Relaxed structures from a DFT study of an adlayer of N(CH3)2 on Si/Ti-terminated Ti5Si3(0001)

They can include metastable forms and reference structures, such as a clean host or a free molecule. Learned potentials proposed many of the starting structures, and made any amorphous part.

A slab (C20H60N10Si36Ti54, net moment 1.1 μB), relaxed in rev-vdW-DF2 with the first 48 atoms held:
180
Lattice="12.894 0 0 -6.447 11.1665 0 0 0 25" pbc="T T F"
Si 6.447 0.807 6
Si 2.525 1.458 6
Si 10.369 1.458 6
Ti 0 1.858 6
Ti 4.838 2.793 6
Ti 8.056 2.793 6
Si 0 4.529 6
Si 3.922 5.18 6
Si 8.972 5.18 6
Ti 6.447 5.58 6
Ti -1.609 6.515 6
Ti 1.609 6.515 6
Si 6.447 8.251 6
Si -2.525 8.902 6
Si 2.525 8.902 6
Ti 0 9.303 6
Ti -4.838 10.237 6
Ti 4.838 10.237 6
Ti 4.298 0 7.276
Ti 8.596 0 7.276
Ti -2.149 3.722 7.276
Ti 2.149 3.722 7.276
Ti -4.298 7.444 7.276
Ti 4.298 7.444 7.276
Ti 1.609 0.929 8.552
Ti 11.285 0.929 8.552
Ti 6.447 1.864 8.552
Si 3.922 2.264 8.552
Si 8.972 2.264 8.552
Si 0 2.915 8.552
Ti 4.838 4.651 8.552
Ti 8.056 4.651 8.552
Ti 0 5.586 8.552
Si -2.525 5.987 8.552
Si 2.525 5.987 8.552
Si 6.447 6.637 8.552
Ti -1.609 8.373 8.552
Ti 1.609 8.373 8.552
Ti 6.447 9.308 8.552
Si -3.922 9.709 8.552
Si 3.922 9.709 8.552
Si 0 10.36 8.552
Ti 4.298 0 9.829
Ti 8.596 0 9.829
Ti -2.149 3.722 9.829
Ti 2.149 3.722 9.829
Ti -4.298 7.444 9.829
Ti 4.298 7.444 9.829
Si 2.548 1.472 11.025
Ti 8.054 2.821 11.049
Ti 6.483 5.545 11.047
Ti 1.578 6.486 11.048
Ti -1.516 6.577 11.012
Si 2.51 8.871 11.049
Ti -0.04 9.265 10.951
Ti 4.856 10.22 10.997
Ti -4.933 10.255 11.015
Si 10.352 1.437 11.125
Ti 0 1.81 11.052
Ti 4.892 2.794 11.068
Si 6.395 8.185 11.116
Si -2.598 8.966 11.104
Si 6.486 0.755 11.236
Si 0.037 4.463 11.171
Si 3.919 5.192 11.161
Si 9.052 5.205 11.206
Ti 4.239 0.185 12.498
Ti 2.293 3.576 12.546
Ti -2.03 3.683 12.51
Ti 8.549 7.452 12.469
Ti 4.135 7.558 12.627
Ti 2.354 10.923 12.594
Ti 1.312 8.246 13.346
Si -0.028 10.399 13.288
Ti 11.412 0.732 13.441
Si 9.07 2.167 13.354
Si -2.465 5.995 13.402
Ti -1.565 8.341 13.403
Ti 6.271 9.418 13.419
Si -3.902 9.749 13.389
Si 0.123 2.794 13.522
Si 6.336 6.593 13.495
Si 4.206 2.41 13.706
Si 2.368 5.932 13.691
Ti 8.278 4.837 13.977
Ti 6.624 1.61 14.179
Si 3.709 9.52 14.326
Ti 1.696 0.758 14.424
Ti -0.173 5.654 14.405
Ti 4.602 4.846 14.613
H -4.124 7.817 15.049
N 6.337 10.999 14.968
N 8.383 2.893 15.057
N -0.315 7.698 15.068
H 6.914 4.559 15.209
H -2.311 8.639 15.177
H 11.481 1.521 15.279
H 1.71 8.453 15.297
H 5.942 8.899 15.341
H 6.177 2.981 15.403
N 2.758 5.399 15.449
H -1.72 10.906 15.399
H 1.525 3.684 15.473
C 7.185 3.492 15.554
H -5.241 9.455 15.588
H 10.349 3.075 15.714
C 0.681 8.541 15.727
H 0.387 9.597 15.736
C 6.613 9.746 15.69
C 11.952 0.673 15.837
N 8.729 5.84 15.766
H 7.275 7.381 15.815
C -1.591 7.962 15.753
H 3.173 3.366 15.941
C 8.357 7.221 15.89
N 6.41 0.859 16.044
H 9.595 1.492 16.037
C 9.433 2.57 16.034
H -0.45 3.139 16.035
C 2.369 4.117 16.021
H -2.128 7.038 15.972
H 3.178 7.341 16.043
H 2 10.978 15.998
N 3.552 9.572 16.166
H 11.181 0.079 16.333
C 5.179 0.154 16.306
N 2.199 0.507 16.373
N -0.407 5.208 16.397
H -3.444 9.713 16.385
C 2.782 6.423 16.478
H 5.898 6.7 16.502
H -0.323 1.19 16.58
H 7.217 3.619 16.64
N 5.129 4.76 16.579
H 4.436 0.84 16.744
H -1.444 8.555 16.668
H 1.768 6.592 16.847
H -4.196 7.658 16.848
H 0.865 8.224 16.763
H 6.375 9.83 16.751
C 2.596 10.465 16.762
C -0.522 3.844 16.869
H -2.739 4.76 16.861
H 4.952 8.178 16.943
H 1.416 2.353 17.01
H 9.179 2.898 17.046
C 9.252 5.347 17.021
H -1.093 10.512 17.047
H 2.129 4.253 17.081
C -3.838 10.467 17.073
H 4.527 2.831 17.23
C 5.772 5.883 17.218
H 3.402 6.113 17.324
C 4.232 8.925 17.268
H 9.538 0.05 17.418
C 6.916 1.157 17.379
C 1.843 1.443 17.416
H 7.874 1.67 17.388
H -1.466 3.655 17.422
H 1.912 9.918 17.44
H -0.293 7.06 17.483
H 0.268 3.618 17.61
C 4.826 3.81 17.626
H 8.537 4.73 17.613
H 6.769 5.618 17.62
C -0.371 5.984 17.63
H -4.674 10.016 17.646
H -3.371 6.182 17.69
H -3.062 10.688 17.83
H 3.505 8.422 17.939
H 4.757 9.671 17.909
H 7.037 0.219 17.954
H 2.723 1.721 18.038
H 6.195 1.756 17.96
H 1.099 1.01 18.126
H 5.189 6.268 18.084
H -1.276 5.805 18.246
H 5.71 3.662 18.282
H 4.017 4.168 18.303
H 0.484 5.671 18.269

A slab (C20H60N10Si36Ti54, net moment 1.2 μB), relaxed in rev-vdW-DF2 with the first 48 atoms held:
180
Lattice="12.894 0 0 -6.447 11.1665 0 0 0 25" pbc="T T F"
Si 6.447 0.807 6
Si 2.525 1.458 6
Si 10.369 1.458 6
Ti 0 1.858 6
Ti 4.838 2.793 6
Ti 8.056 2.793 6
Si 0 4.529 6
Si 3.922 5.18 6
Si 8.972 5.18 6
Ti 6.447 5.58 6
Ti -1.609 6.515 6
Ti 1.609 6.515 6
Si 6.447 8.251 6
Si -2.525 8.902 6
Si 2.525 8.902 6
Ti 0 9.303 6
Ti -4.838 10.237 6
Ti 4.838 10.237 6
Ti 4.298 0 7.276
Ti 8.596 0 7.276
Ti -2.149 3.722 7.276
Ti 2.149 3.722 7.276
Ti -4.298 7.444 7.276
Ti 4.298 7.444 7.276
Ti 1.609 0.929 8.552
Ti 11.285 0.929 8.552
Ti 6.447 1.864 8.552
Si 3.922 2.264 8.552
Si 8.972 2.264 8.552
Si 0 2.915 8.552
Ti 4.838 4.651 8.552
Ti 8.056 4.651 8.552
Ti 0 5.586 8.552
Si -2.525 5.987 8.552
Si 2.525 5.987 8.552
Si 6.447 6.637 8.552
Ti -1.609 8.373 8.552
Ti 1.609 8.373 8.552
Ti 6.447 9.308 8.552
Si -3.922 9.709 8.552
Si 3.922 9.709 8.552
Si 0 10.36 8.552
Ti 4.298 0 9.829
Ti 8.596 0 9.829
Ti -2.149 3.722 9.829
Ti 2.149 3.722 9.829
Ti -4.298 7.444 9.829
Ti 4.298 7.444 9.829
Ti 4.876 2.808 11.011
Ti 8.041 2.798 11.021
Ti 6.446 5.562 11.031
Ti -1.589 6.534 11.05
Ti 1.548 6.533 11.039
Ti -0.016 9.296 11.021
Ti -4.87 10.261 11.01
Si 2.559 1.479 11.14
Ti 0.004 1.819 11.053
Si -0.022 4.483 11.132
Si 2.523 8.909 11.053
Ti 4.855 10.233 11.062
Si 6.466 0.774 11.199
Si 10.35 1.465 11.174
Si 3.891 5.192 11.184
Si 8.998 5.185 11.153
Si 6.454 8.217 11.165
Si -2.574 8.922 11.168
Ti 4.299 0.005 12.447
Ti 2.082 3.688 12.488
Ti 10.747 3.702 12.493
Ti 8.602 7.407 12.488
Ti 4.291 7.517 12.464
Ti 2.236 11.124 12.483
Si 3.978 2.285 13.402
Si 2.519 5.94 13.385
Si -3.938 9.717 13.386
Si 0.032 10.409 13.405
Si 8.863 2.289 13.453
Si -0.025 2.799 13.545
Si -2.5 5.979 13.501
Si 6.409 6.571 13.481
Ti 1.784 8.374 13.593
Ti 1.708 0.963 13.803
Ti -1.726 8.494 13.821
Ti 6.513 9.181 13.819
Ti 4.735 4.696 13.887
Ti 8.093 4.697 13.902
Si 3.944 9.746 13.859
Ti 11.111 1.037 14.051
Ti 6.407 1.764 14.079
Ti -0.094 5.361 14.216
H 0.204 8.537 14.629
N 1.462 6.69 14.914
H -0.753 6.974 14.938
C 0.289 7.468 15.139
N 3.097 8.941 15.329
H 6.527 10.684 15.445
H 10.949 3.31 15.532
H 2.362 3.935 15.463
N 6.833 8.592 15.601
H 1.467 10.212 15.555
H -2.986 10.586 15.617
N 2.028 0.987 15.725
H 4.176 0.98 15.68
H 4.606 7.506 15.68
H 8.37 0.949 15.797
H 3.465 2.64 15.757
N 4.38 4.561 15.832
N 8.39 4.871 15.813
H -3.688 7.852 15.807
N -1.868 8.881 15.785
H -2.658 5.857 15.941
H 3.176 6.252 15.936
N 10.877 1.204 15.994
H 9.366 2.724 16.014
H 0.467 3.168 15.991
C 3.323 0.406 16.062
N 6.392 1.679 16.07
C 3.246 3.66 16.055
C 10.438 2.593 16.186
N -0.385 5.059 16.203
C 2.132 6.388 16.172
H 7.078 6.62 16.169
H 0.219 7.739 16.187
C 4.087 8.313 16.205
C 2.21 9.708 16.176
C 6.879 9.895 16.169
H -0.396 10.32 16.222
H 6.582 3.938 16.344
C -3.032 8.404 16.484
H 4.816 9.063 16.498
H -5 10.159 16.455
C 7.642 1.161 16.587
C 9.478 5.403 16.577
H 1.749 5.474 16.61
C 6.955 7.606 16.627
C -1.044 9.6 16.732
H 0.26 1.433 16.759
C 0.17 3.866 16.776
C 7.476 4.357 16.802
H 2.752 10.452 16.756
H 1.982 7.195 16.891
H 1.695 9.05 16.897
H -3.59 9.25 16.923
C 1.319 1.266 16.958
H 5.434 5.947 17.021
H 4.655 2.375 17.106
H 2.971 3.66 17.122
C 4.696 5.162 17.117
H -1.23 6.815 17.075
H 3.633 7.945 17.133
H 6.232 9.989 17.056
H 7.448 0.249 17.183
H 3.42 0.334 17.157
H 10.648 2.885 17.227
H 9.946 4.609 17.177
C 10.876 0.599 17.314
C 5.618 1.912 17.281
H 8.099 1.869 17.297
C -0.692 5.908 17.345
H 9.101 6.135 17.312
H 6.07 7.632 17.291
H -2.765 7.765 17.344
H 7.804 7.807 17.298
H 4.603 10.69 17.291
H 7.981 3.588 17.413
H 1.052 4.083 17.412
H -0.424 8.929 17.37
H 1.74 2.133 17.494
H -0.538 3.365 17.46
H 7.208 5.151 17.522
H -1.67 10.15 17.453
H 3.798 5.59 17.603
H 1.408 0.425 17.669
H 9.917 0.773 17.839
H 5.455 0.959 17.82
H 5.077 4.411 17.829
H 0.228 6.198 17.899
H 11.653 1.055 17.962
H 6.191 2.55 17.98
H -1.31 5.361 18.082

A slab (C20H60N10Si36Ti54, net moment 1.1 μB), relaxed in rev-vdW-DF2 with the first 48 atoms held:
180
Lattice="12.894 0 0 -6.447 11.1665 0 0 0 25" pbc="T T F"
Si 6.447 0.807 6
Si 2.525 1.458 6
Si 10.369 1.458 6
Ti 0 1.858 6
Ti 4.838 2.793 6
Ti 8.056 2.793 6
Si 0 4.529 6
Si 3.922 5.18 6
Si 8.972 5.18 6
Ti 6.447 5.58 6
Ti -1.609 6.515 6
Ti 1.609 6.515 6
Si 6.447 8.251 6
Si -2.525 8.902 6
Si 2.525 8.902 6
Ti 0 9.303 6
Ti -4.838 10.237 6
Ti 4.838 10.237 6
Ti 4.298 0 7.276
Ti 8.596 0 7.276
Ti -2.149 3.722 7.276
Ti 2.149 3.722 7.276
Ti -4.298 7.444 7.276
Ti 4.298 7.444 7.276
Ti 1.609 0.929 8.552
Ti 11.285 0.929 8.552
Ti 6.447 1.864 8.552
Si 3.922 2.264 8.552
Si 8.972 2.264 8.552
Si 0 2.915 8.552
Ti 4.838 4.651 8.552
Ti 8.056 4.651 8.552
Ti 0 5.586 8.552
Si -2.525 5.987 8.552
Si 2.525 5.987 8.552
Si 6.447 6.637 8.552
Ti -1.609 8.373 8.552
Ti 1.609 8.373 8.552
Ti 6.447 9.308 8.552
Si -3.922 9.709 8.552
Si 3.922 9.709 8.552
Si 0 10.36 8.552
Ti 4.298 0 9.829
Ti 8.596 0 9.829
Ti -2.149 3.722 9.829
Ti 2.149 3.722 9.829
Ti -4.298 7.444 9.829
Ti 4.298 7.444 9.829
Ti 4.911 2.83 10.941
Ti 1.54 6.516 10.948
Ti 6.451 5.54 11.019
Si 2.51 8.89 11.028
Ti -0.039 9.274 10.96
Ti 4.878 10.215 10.986
Ti -4.914 10.263 11.039
Si 10.365 1.428 11.139
Si 2.563 1.504 11.068
Ti 0.013 1.814 11.052
Ti 8.056 2.791 11.071
Si 9.009 5.178 11.123
Ti -1.543 6.547 11.054
Si 6.424 8.185 11.108
Si -2.588 8.95 11.098
Si 6.467 0.739 11.212
Si 3.862 5.206 11.248
Si 0.046 4.454 11.258
Ti 4.219 0.182 12.541
Ti -2.065 3.728 12.538
Ti 8.609 7.405 12.465
Ti 4.194 7.645 12.578
Ti 2.299 10.927 12.566
Ti 2.364 3.566 12.834
Si 2.371 6.018 13.288
Ti 1.303 8.247 13.341
Si -0.071 10.37 13.345
Si 9.125 2.097 13.379
Si 6.361 6.589 13.435
Ti -1.528 8.239 13.351
Ti 6.323 9.363 13.437
Ti 11.413 0.649 13.45
Si 4.646 2.477 13.5
Si 0.094 2.717 13.523
Si -3.909 9.713 13.453
Ti 8.168 4.589 13.675
Si -2.642 5.934 13.852
Ti -0.14 5.537 14.258
Si 3.623 9.533 14.257
Ti 6.776 1.496 14.396
Ti 4.554 4.837 14.527
Ti 1.628 0.56 14.71
N -0.215 7.538 14.982
H -4.272 7.814 15.024
N 8.469 2.782 15.113
H -2.084 8.736 15.128
N 6.271 10.808 15.074
N 2.864 3.903 15.187
H 7.132 4.581 15.237
H 1.915 7.764 15.15
H 11.455 1.368 15.297
H 5.881 8.678 15.315
H 3.305 1.887 15.436
H 6.303 3.054 15.38
N 9.184 5.821 15.435
C 7.33 3.498 15.582
H -1.658 10.958 15.56
H 1.548 2.368 15.707
H 3.182 5.936 15.721
C -1.383 8.051 15.716
C 0.961 8.089 15.652
H 0.893 9.184 15.737
C 2.626 2.662 15.844
H 10.443 2.778 15.787
H 7.383 6.873 15.848
C 8.461 7.04 15.79
H 7.506 9.254 15.846
C 6.459 9.524 15.793
C 11.881 0.519 15.887
H -0.305 3.033 15.894
H 1.536 5.396 15.926
C 2.576 5.049 16.029
C 9.473 2.39 16.11
H -1.996 7.244 16.112
H 4.365 7.515 16.072
N 3.437 9.364 16.061
H 9.517 1.303 16.164
N 6.471 0.87 16.286
N -0.382 5.096 16.276
H -3.361 9.479 16.321
H 2.045 10.902 16.318
H 4.64 11.118 16.371
C 5.245 0.132 16.497
H -2.542 4.468 16.544
N 5.237 4.801 16.481
H -1.078 8.725 16.526
H 1.109 7.656 16.648
N 2.058 0.111 16.687
H -0.422 1.043 16.651
H 7.354 3.628 16.667
C -0.287 3.729 16.739
C 9.606 5.233 16.703
H 5.934 6.784 16.756
H -4.087 7.418 16.768
C 3.895 8.211 16.776
H 6.053 9.575 16.809
H 2.776 2.697 16.931
H 4.864 2.752 16.883
C 2.656 10.216 16.918
H 4.493 0.744 17.034
H 9.25 2.79 17.104
H 2.801 4.851 17.087
C -3.791 10.044 17.153
H -1 10.427 17.154
H 0.651 3.577 17.313
H 8.748 4.842 17.281
C 5.715 5.878 17.319
H -2.833 6.006 17.347
H 3.068 7.675 17.288
H -1.104 3.464 17.449
C 5.014 3.703 17.4
H -0.501 6.919 17.424
C -0.259 5.861 17.512
H 1.967 9.621 17.55
C 6.97 1.112 17.631
H 4.623 8.458 17.579
H 3.272 10.802 17.641
H 1.055 1.709 17.707
H 7.86 1.74 17.671
H -4.526 9.39 17.677
C 1.572 0.762 17.893
H 6.648 5.587 17.856
H 0.769 5.781 17.936
H -2.995 10.234 17.9
H 7.215 0.153 18.131
H 5.887 3.588 18.075
H 4.157 3.882 18.089
H 4.978 6.136 18.113
H 6.195 1.577 18.269
H -0.928 5.448 18.294
H 0.866 0.105 18.453
H 2.405 0.977 18.601

A slab (Si36Ti54, net moment 2 μB), relaxed in rev-vdW-DF2 with the first 48 atoms held:
90
Lattice="12.894 0 0 -6.447 11.1665 0 0 0 25" pbc="T T F"
Si 6.447 0.807 6
Si 2.525 1.458 6
Si 10.369 1.458 6
Ti 0 1.858 6
Ti 4.838 2.793 6
Ti 8.056 2.793 6
Si 0 4.529 6
Si 3.922 5.18 6
Si 8.972 5.18 6
Ti 6.447 5.58 6
Ti -1.609 6.515 6
Ti 1.609 6.515 6
Si 6.447 8.251 6
Si -2.525 8.902 6
Si 2.525 8.902 6
Ti 0 9.303 6
Ti -4.838 10.237 6
Ti 4.838 10.237 6
Ti 4.298 0 7.276
Ti 8.596 0 7.276
Ti -2.149 3.722 7.276
Ti 2.149 3.722 7.276
Ti -4.298 7.444 7.276
Ti 4.298 7.444 7.276
Ti 1.609 0.929 8.552
Ti 11.285 0.929 8.552
Ti 6.447 1.864 8.552
Si 3.922 2.264 8.552
Si 8.972 2.264 8.552
Si 0 2.915 8.552
Ti 4.838 4.651 8.552
Ti 8.056 4.651 8.552
Ti 0 5.586 8.552
Si -2.525 5.987 8.552
Si 2.525 5.987 8.552
Si 6.447 6.637 8.552
Ti -1.609 8.373 8.552
Ti 1.609 8.373 8.552
Ti 6.447 9.308 8.552
Si -3.922 9.709 8.552
Si 3.922 9.709 8.552
Si 0 10.36 8.552
Ti 4.298 0 9.829
Ti 8.596 0 9.829
Ti -2.149 3.722 9.829
Ti 2.149 3.722 9.829
Ti -4.298 7.444 9.829
Ti 4.298 7.444 9.829
Si 6.447 0.773 11.094
Si 2.555 1.475 11.093
Si 10.338 1.476 11.092
Ti -0.001 1.826 11.082
Ti 4.865 2.809 11.081
Ti 8.027 2.81 11.08
Si 0 4.494 11.093
Si 3.892 5.197 11.094
Si 9.001 5.197 11.094
Ti 6.447 5.548 11.08
Ti -1.582 6.532 11.082
Ti 1.581 6.532 11.08
Si 6.447 8.216 11.094
Si -2.556 8.92 11.093
Si 2.555 8.92 11.093
Ti 0 9.271 11.082
Ti -4.867 10.254 11.08
Ti 4.865 10.254 11.082
Ti 4.298 0.002 12.54
Ti 8.595 0 12.54
Ti -2.149 3.724 12.54
Ti 2.149 3.722 12.54
Ti -4.298 7.444 12.54
Ti 4.297 7.445 12.539
Ti 1.626 0.939 13.47
Ti 11.267 0.94 13.469
Ti 6.447 1.847 13.472
Ti 4.822 4.661 13.472
Ti 8.072 4.661 13.472
Ti 0 5.567 13.47
Ti -1.627 8.384 13.47
Ti 1.625 8.383 13.47
Ti 6.447 9.29 13.47
Si 3.958 2.286 13.675
Si 8.938 2.285 13.671
Si -0.001 2.875 13.674
Si -2.489 6.008 13.674
Si 2.49 6.007 13.671
Si 6.446 6.598 13.671
Si -3.957 9.729 13.671
Si 3.957 9.73 13.674
Si 0 10.319 13.674
